Relaxed structures from a DFT study of Al(C2H5)Cp adsorbed on Al-terminated Al3Ti(110)

They can include metastable forms and reference structures, such as a clean host or a free molecule. Learned potentials proposed many of the starting structures, and made any amorphous part.

A slab (Al67C7H10Ti18), relaxed in rev-vdW-DF2 with the first 48 atoms held:
102
Lattice="10.842 0 0 -2.7105 12.9145 0 0 0 25" pbc="T T F"
Al 1.355 2.152 6
Al 4.066 2.152 6
Al 6.776 2.152 6
Al 9.487 2.152 6
Al -1.355 6.457 6
Al 1.355 6.457 6
Al 4.066 6.457 6
Al 6.776 6.457 6
Al -1.355 10.762 6
Al 1.355 10.762 6
Al 4.066 10.762 6
Al 6.776 10.762 6
Al 0 0 7.355
Ti 2.711 0 7.355
Al 5.421 0 7.355
Ti 8.132 0 7.355
Ti 0 4.305 7.355
Al 2.71 4.305 7.355
Ti 5.421 4.305 7.355
Al 8.132 4.305 7.355
Al 0 8.61 7.355
Ti 2.711 8.61 7.355
Al 5.421 8.61 7.355
Ti 8.131 8.61 7.355
Al 1.355 2.152 8.71
Al 4.066 2.152 8.71
Al 6.776 2.152 8.71
Al 9.487 2.152 8.71
Al -1.355 6.457 8.71
Al 1.355 6.457 8.71
Al 4.066 6.457 8.71
Al 6.776 6.457 8.71
Al -1.355 10.762 8.71
Al 1.355 10.762 8.71
Al 4.066 10.762 8.71
Al 6.776 10.762 8.71
Ti 0 0 10.066
Al 2.711 0 10.066
Ti 5.421 0 10.066
Al 8.132 0 10.066
Al 0 4.305 10.066
Ti 2.71 4.305 10.066
Al 5.421 4.305 10.066
Ti 8.132 4.305 10.066
Ti 0 8.61 10.066
Al 2.711 8.61 10.066
Ti 5.421 8.61 10.066
Al 8.131 8.61 10.066
Al 1.358 2.149 11.41
Al 6.773 2.146 11.405
Al 4.066 2.155 11.415
Al 9.488 2.152 11.394
Al 1.353 6.459 11.396
Al 4.068 6.46 11.369
Al 6.776 6.451 11.409
Al 9.482 6.456 11.409
Al -1.355 10.762 11.409
Al 1.353 10.769 11.405
Al 4.067 10.765 11.405
Al 6.776 10.762 11.408
Ti 2.709 0.006 12.775
Ti 8.144 0 12.764
Ti 0.002 4.306 12.782
Ti 5.419 4.288 12.848
Ti 2.698 8.622 12.771
Ti 8.126 8.607 12.789
Al 5.432 0.024 12.928
Al 8.148 4.288 12.937
Al -2.704 12.905 12.949
Al 2.691 4.319 12.964
Al -0.013 8.627 12.959
Al 5.418 8.613 12.972
Al 9.51 2.141 14.031
Al 1.314 6.478 14.033
Al 3.996 6.538 14.011
Al 6.797 6.453 14.04
Al 1.351 2.145 14.06
Al 4.042 2.13 14.105
Al 6.816 2.146 14.11
Al 9.481 6.458 14.064
Al -1.355 10.772 14.064
Al 1.355 10.772 14.054
Al 4.064 10.768 14.054
Al 6.768 10.775 14.062
Al 5.045 4.528 15.468
H 3.978 7.005 16.138
H 6.941 0.46 16.155
H 4.254 0.458 16.371
C 6.329 1.322 16.419
C 4.902 1.313 16.554
C 4.175 6.014 16.613
H 2.103 5.314 16.789
C 6.805 2.569 16.861
H 7.849 2.874 16.924
C 4.508 2.548 17.088
C 5.684 3.366 17.25
H 5.024 6.273 17.28
H 3.491 2.822 17.362
C 2.929 5.654 17.436
H 5.755 4.236 17.903
H 2.556 6.511 18.02
H 3.137 4.845 18.151

A slab (Al67C7H10Ti18), relaxed in rev-vdW-DF2 with the first 48 atoms held:
102
Lattice="10.842 0 0 -2.7105 12.9145 0 0 0 25" pbc="T T F"
Al 1.355 2.152 6
Al 4.066 2.152 6
Al 6.776 2.152 6
Al 9.487 2.152 6
Al -1.355 6.457 6
Al 1.355 6.457 6
Al 4.066 6.457 6
Al 6.776 6.457 6
Al -1.355 10.762 6
Al 1.355 10.762 6
Al 4.066 10.762 6
Al 6.776 10.762 6
Al 0 0 7.355
Ti 2.711 0 7.355
Al 5.421 0 7.355
Ti 8.132 0 7.355
Ti 0 4.305 7.355
Al 2.71 4.305 7.355
Ti 5.421 4.305 7.355
Al 8.132 4.305 7.355
Al 0 8.61 7.355
Ti 2.711 8.61 7.355
Al 5.421 8.61 7.355
Ti 8.131 8.61 7.355
Al 1.355 2.152 8.71
Al 4.066 2.152 8.71
Al 6.776 2.152 8.71
Al 9.487 2.152 8.71
Al -1.355 6.457 8.71
Al 1.355 6.457 8.71
Al 4.066 6.457 8.71
Al 6.776 6.457 8.71
Al -1.355 10.762 8.71
Al 1.355 10.762 8.71
Al 4.066 10.762 8.71
Al 6.776 10.762 8.71
Ti 0 0 10.066
Al 2.711 0 10.066
Ti 5.421 0 10.066
Al 8.132 0 10.066
Al 0 4.305 10.066
Ti 2.71 4.305 10.066
Al 5.421 4.305 10.066
Ti 8.132 4.305 10.066
Ti 0 8.61 10.066
Al 2.711 8.61 10.066
Ti 5.421 8.61 10.066
Al 8.131 8.61 10.066
Al 1.359 2.149 11.41
Al 6.774 2.146 11.406
Al 4.066 2.155 11.415
Al 9.489 2.152 11.392
Al 1.353 6.458 11.395
Al 4.067 6.46 11.369
Al 6.775 6.45 11.411
Al 9.481 6.456 11.409
Al -1.355 10.762 11.409
Al 1.353 10.768 11.404
Al 4.067 10.765 11.405
Al 6.776 10.762 11.408
Ti 2.709 0.005 12.775
Ti 8.145 0 12.763
Ti 0.001 4.305 12.782
Ti 5.418 4.286 12.849
Ti 2.697 8.622 12.771
Ti 8.125 8.606 12.79
Al 5.432 0.024 12.927
Al 8.147 4.288 12.938
Al -2.704 12.904 12.949
Al 2.69 4.319 12.962
Al -0.014 8.626 12.959
Al 5.418 8.613 12.974
Al 9.512 2.142 14.028
Al 1.313 6.478 14.031
Al 3.996 6.537 14.01
Al 6.793 6.451 14.045
Al 1.352 2.144 14.061
Al 4.041 2.127 14.103
Al 6.816 2.142 14.113
Al 9.479 6.457 14.064
Al -1.355 10.772 14.064
Al 1.355 10.771 14.053
Al 4.064 10.768 14.054
Al 6.768 10.775 14.062
Al 5.034 4.516 15.472
H 7.045 0.504 16.159
H 3.922 6.967 16.154
H 4.359 0.396 16.348
C 6.397 1.342 16.415
C 4.971 1.274 16.547
C 4.136 5.978 16.623
H 2.077 5.232 16.76
C 6.82 2.604 16.87
H 7.85 2.953 16.936
C 4.525 2.487 17.085
C 5.667 3.352 17.257
H 4.97 6.247 17.304
H 3.496 2.72 17.355
C 2.888 5.577 17.424
H 5.699 4.218 17.919
H 2.491 6.414 18.02
H 3.103 4.757 18.125

A slab (Al67C7H10Ti18), relaxed in rev-vdW-DF2 with the first 48 atoms held:
102
Lattice="10.842 0 0 -2.7105 12.9145 0 0 0 25" pbc="T T F"
Al 1.355 2.152 6
Al 4.066 2.152 6
Al 6.776 2.152 6
Al 9.487 2.152 6
Al -1.355 6.457 6
Al 1.355 6.457 6
Al 4.066 6.457 6
Al 6.776 6.457 6
Al -1.355 10.762 6
Al 1.355 10.762 6
Al 4.066 10.762 6
Al 6.776 10.762 6
Al 0 0 7.355
Ti 2.711 0 7.355
Al 5.421 0 7.355
Ti 8.132 0 7.355
Ti 0 4.305 7.355
Al 2.71 4.305 7.355
Ti 5.421 4.305 7.355
Al 8.132 4.305 7.355
Al 0 8.61 7.355
Ti 2.711 8.61 7.355
Al 5.421 8.61 7.355
Ti 8.131 8.61 7.355
Al 1.355 2.152 8.71
Al 4.066 2.152 8.71
Al 6.776 2.152 8.71
Al 9.487 2.152 8.71
Al -1.355 6.457 8.71
Al 1.355 6.457 8.71
Al 4.066 6.457 8.71
Al 6.776 6.457 8.71
Al -1.355 10.762 8.71
Al 1.355 10.762 8.71
Al 4.066 10.762 8.71
Al 6.776 10.762 8.71
Ti 0 0 10.066
Al 2.711 0 10.066
Ti 5.421 0 10.066
Al 8.132 0 10.066
Al 0 4.305 10.066
Ti 2.71 4.305 10.066
Al 5.421 4.305 10.066
Ti 8.132 4.305 10.066
Ti 0 8.61 10.066
Al 2.711 8.61 10.066
Ti 5.421 8.61 10.066
Al 8.131 8.61 10.066
Al 1.36 2.149 11.413
Al 6.774 2.148 11.413
Al 4.066 2.158 11.416
Al 9.489 2.155 11.38
Al 6.771 6.449 11.428
Al 1.352 6.456 11.391
Al 4.066 6.457 11.356
Al 9.479 6.455 11.412
Al -1.352 10.761 11.409
Al 1.355 10.769 11.406
Al 4.069 10.765 11.404
Al 6.779 10.762 11.408
Ti 2.715 0.004 12.777
Ti 8.151 0 12.757
Ti 0 4.305 12.782
Ti 2.701 8.621 12.771
Ti 8.127 8.604 12.794
Al 5.439 0.026 12.934
Al 2.687 4.316 12.948
Ti 5.408 4.285 12.861
Al 8.137 4.288 12.949
Al -2.697 12.897 12.947
Al -0.012 8.625 12.961
Al 5.424 8.62 12.972
Al 9.521 2.135 14.003
Al 1.316 6.474 14.028
Al 4.008 6.535 13.966
Al 1.356 2.145 14.067
Al 4.041 2.121 14.09
Al 6.822 2.136 14.136
Al 6.78 6.444 14.079
Al 9.475 6.456 14.067
Al -1.352 10.77 14.066
Al 1.36 10.772 14.056
Al 4.068 10.77 14.051
Al 6.771 10.774 14.063
Al 4.962 4.447 15.531
H 7.09 0.418 16.111
H 3.475 6.546 16.247
C 6.529 1.305 16.402
H 4.447 0.499 16.632
C 5.137 1.336 16.724
C 7.078 2.571 16.705
H 8.129 2.851 16.651
C 3.758 5.585 16.726
H 2.793 5.041 16.781
C 4.838 2.602 17.244
C 6.033 3.405 17.198
H 3.871 2.914 17.636
H 6.206 4.323 17.761
C 4.254 5.941 18.137
H 5.223 6.466 18.107
H 3.546 6.605 18.659
H 4.382 5.05 18.771

A slab (Al67C7H10Ti18), relaxed in rev-vdW-DF2 with the first 48 atoms held:
102
Lattice="10.842 0 0 -2.7105 12.9145 0 0 0 25" pbc="T T F"
Al 1.355 2.152 6
Al 4.066 2.152 6
Al 6.776 2.152 6
Al 9.487 2.152 6
Al -1.355 6.457 6
Al 1.355 6.457 6
Al 4.066 6.457 6
Al 6.776 6.457 6
Al -1.355 10.762 6
Al 1.355 10.762 6
Al 4.066 10.762 6
Al 6.776 10.762 6
Al 0 0 7.355
Ti 2.711 0 7.355
Al 5.421 0 7.355
Ti 8.132 0 7.355
Ti 0 4.305 7.355
Al 2.71 4.305 7.355
Ti 5.421 4.305 7.355
Al 8.132 4.305 7.355
Al 0 8.61 7.355
Ti 2.711 8.61 7.355
Al 5.421 8.61 7.355
Ti 8.131 8.61 7.355
Al 1.355 2.152 8.71
Al 4.066 2.152 8.71
Al 6.776 2.152 8.71
Al 9.487 2.152 8.71
Al -1.355 6.457 8.71
Al 1.355 6.457 8.71
Al 4.066 6.457 8.71
Al 6.776 6.457 8.71
Al -1.355 10.762 8.71
Al 1.355 10.762 8.71
Al 4.066 10.762 8.71
Al 6.776 10.762 8.71
Ti 0 0 10.066
Al 2.711 0 10.066
Ti 5.421 0 10.066
Al 8.132 0 10.066
Al 0 4.305 10.066
Ti 2.71 4.305 10.066
Al 5.421 4.305 10.066
Ti 8.132 4.305 10.066
Ti 0 8.61 10.066
Al 2.711 8.61 10.066
Ti 5.421 8.61 10.066
Al 8.131 8.61 10.066
Al 9.487 2.146 11.417
Al 1.351 2.157 11.412
Al 4.064 2.15 11.377
Al 6.779 2.157 11.414
Al -1.354 6.451 11.406
Al 1.353 6.459 11.409
Al 4.064 6.459 11.408
Al 6.773 6.455 11.404
Al -1.353 10.763 11.388
Al 1.364 10.765 11.412
Al 4.072 10.77 11.425
Al 6.776 10.762 11.367
Ti 2.714 0 12.776
Ti -0.003 4.302 12.778
Ti 5.402 4.305 12.757
Ti 2.717 8.616 12.794
Ti 8.142 8.598 12.774
Al 5.419 0.019 12.95
Ti 8.149 0.021 12.862
Al 2.697 4.324 12.948
Al 8.113 4.28 12.934
Al -2.681 12.903 12.942
Al 0.014 8.591 12.961
Al 5.42 8.604 12.972
Al 4.029 2.169 13.998
Al -1.315 10.74 14.019
Al 6.84 10.686 13.982
Al 1.357 2.159 14.066
Al 6.732 2.171 14.14
Al 9.518 2.192 14.087
Al 1.354 6.45 14.067
Al 4.072 6.448 14.063
Al 6.773 6.449 14.052
Al 9.484 6.446 14.057
Al 1.368 10.764 14.066
Al 4.067 10.783 14.076
Al 5.945 12.808 15.533
H 6.39 3.846 16.116
H -1.716 12.125 16.239
C 6.955 2.962 16.409
H 7.087 10.585 16.469
H 5.364 1.396 16.619
C 6.41 1.688 16.7
H 9.023 3.786 16.685
C 8.337 2.944 16.761
C 7.053 11.645 16.794
C -2.358 12.084 17.136
C 7.451 0.865 17.21
C 8.638 1.676 17.28
H 0.391 0.178 17.576
H 9.591 1.38 17.711
H 6.45 11.602 17.722
H 4.576 12.839 17.735
H -1.873 11.399 17.852

A slab (Al67C7H10Ti18), relaxed in rev-vdW-DF2 with the first 48 atoms held:
102
Lattice="10.842 0 0 -2.7105 12.9145 0 0 0 25" pbc="T T F"
Al 1.355 2.152 6
Al 4.066 2.152 6
Al 6.776 2.152 6
Al 9.487 2.152 6
Al -1.355 6.457 6
Al 1.355 6.457 6
Al 4.066 6.457 6
Al 6.776 6.457 6
Al -1.355 10.762 6
Al 1.355 10.762 6
Al 4.066 10.762 6
Al 6.776 10.762 6
Al 0 0 7.355
Ti 2.711 0 7.355
Al 5.421 0 7.355
Ti 8.132 0 7.355
Ti 0 4.305 7.355
Al 2.71 4.305 7.355
Ti 5.421 4.305 7.355
Al 8.132 4.305 7.355
Al 0 8.61 7.355
Ti 2.711 8.61 7.355
Al 5.421 8.61 7.355
Ti 8.131 8.61 7.355
Al 1.355 2.152 8.71
Al 4.066 2.152 8.71
Al 6.776 2.152 8.71
Al 9.487 2.152 8.71
Al -1.355 6.457 8.71
Al 1.355 6.457 8.71
Al 4.066 6.457 8.71
Al 6.776 6.457 8.71
Al -1.355 10.762 8.71
Al 1.355 10.762 8.71
Al 4.066 10.762 8.71
Al 6.776 10.762 8.71
Ti 0 0 10.066
Al 2.711 0 10.066
Ti 5.421 0 10.066
Al 8.132 0 10.066
Al 0 4.305 10.066
Ti 2.71 4.305 10.066
Al 5.421 4.305 10.066
Ti 8.132 4.305 10.066
Ti 0 8.61 10.066
Al 2.711 8.61 10.066
Ti 5.421 8.61 10.066
Al 8.131 8.61 10.066
Al 4.059 2.147 11.425
Al 6.767 2.149 11.414
Al 1.355 2.152 11.358
Al 9.485 2.151 11.395
Al -1.356 6.464 11.405
Al 1.359 6.459 11.404
Al 4.068 6.456 11.408
Al 6.779 6.455 11.409
Al -1.355 10.769 11.416
Al 1.352 10.758 11.416
Al 4.068 10.765 11.38
Al 6.78 10.759 11.413
Ti 8.13 0.001 12.783
Ti -0.009 4.317 12.773
Ti 5.415 4.299 12.794
Ti 2.73 8.608 12.757
Ti 8.134 8.612 12.776
Al 10.813 0.009 12.935
Al 0.019 8.63 12.928
Al 5.433 8.593 12.95
Ti -0.02 12.894 12.868
Al 2.715 4.316 12.961
Al 8.119 4.318 12.961
Al 2.711 12.897 12.958
Al 1.296 2.235 13.955
Al 9.451 2.17 14.035
Al 4.1 10.75 14.005
Al 4.066 2.134 14.076
Al 6.764 2.153 14.07
Al -1.354 6.466 14.054
Al 1.359 6.468 14.055
Al 4.061 6.466 14.064
Al 6.778 6.464 14.066
Al -1.387 10.709 14.09
Al 1.398 10.741 14.144
Al 6.774 10.755 14.069
Al 2.107 0.099 15.528
H 1.907 9.179 16.138
H -0.037 1.39 16.428
C 1.229 9.993 16.395
H 1.673 3.254 16.509
H -0.752 8.939 16.501
C -0.17 9.847 16.654
C 0.974 1.186 16.824
C 1.612 11.3 16.777
H 2.621 11.71 16.754
C -0.642 11.05 17.189
C 0.456 11.985 17.239
C 1.615 2.496 17.311
H -1.657 11.232 17.537
H 0.809 0.523 17.693
H 2.648 2.345 17.671
H 0.483 12.903 17.829
H 1.047 2.954 18.138
